Relaxed structures from a DFT study of gaseous Ni(CO)3(NCMe); name: (acetonitrile)tricarbonylnickel

They can include metastable forms and fragments. An ion may have rearranged or come apart. Learned potentials proposed many of the starting structures.

The neutral form of Ni(CO)3(NCMe) (5 C, 3 H, 1 N, 1 Ni and 3 O atoms, singlet), relaxed in ωB97X-D3(BJ):
13
pbc="F F F"
Ni 0.114 1.549 0.162
C -1.575 2.187 0.358
O -2.613 2.645 0.486
C 1.122 1.863 1.64
O 1.747 2.122 2.559
C 0.906 2.201 -1.338
O 1.398 2.669 -2.255
C -0.22 -3.028 -0.319
C -0.111 -1.577 -0.169
N -0.027 -0.44 -0.051
H 0.167 -3.525 0.581
H -1.273 -3.309 -0.463
H 0.363 -3.356 -1.192

The cation of Ni(CO)3(NCMe) (5 C, 3 H, 1 N, 1 Ni and 3 O atoms, charge +1, doublet), relaxed in ωB97X-D3(BJ):
13
pbc="F F F"
Ni -1.019 0.934 -0.534
C -2.302 0.852 0.965
O -2.993 0.869 1.851
C 0.136 2.502 -0.864
O 0.77 3.422 -0.98
C -2.249 1.056 -2.069
O -2.927 1.074 -2.964
C 2.096 -2.12 0.913
C 1.117 -1.13 0.48
N 0.347 -0.352 0.14
H 3.096 -1.663 0.931
H 1.835 -2.477 1.92
H 2.092 -2.966 0.211

The anion of Ni(CO)3(NCMe) (5 C, 3 H, 1 N, 1 Ni and 3 O atoms, charge -1, doublet), relaxed in ωB97X-D3(BJ):
13
pbc="F F F"
Ni 1.845 0.432 -0.592
C 1.811 -0.8 0.677
O 1.726 -1.607 1.513
C 2.921 1.84 -0.467
O 3.612 2.77 -0.379
C 0.723 0.273 -1.949
O -0.061 0.158 -2.803
C -1.655 -0.549 0.466
C -2.984 -0.434 1.071
N -4.03 -0.347 1.546
H -1.099 -1.378 0.923
H -1.066 0.369 0.608
H -1.743 -0.726 -0.615
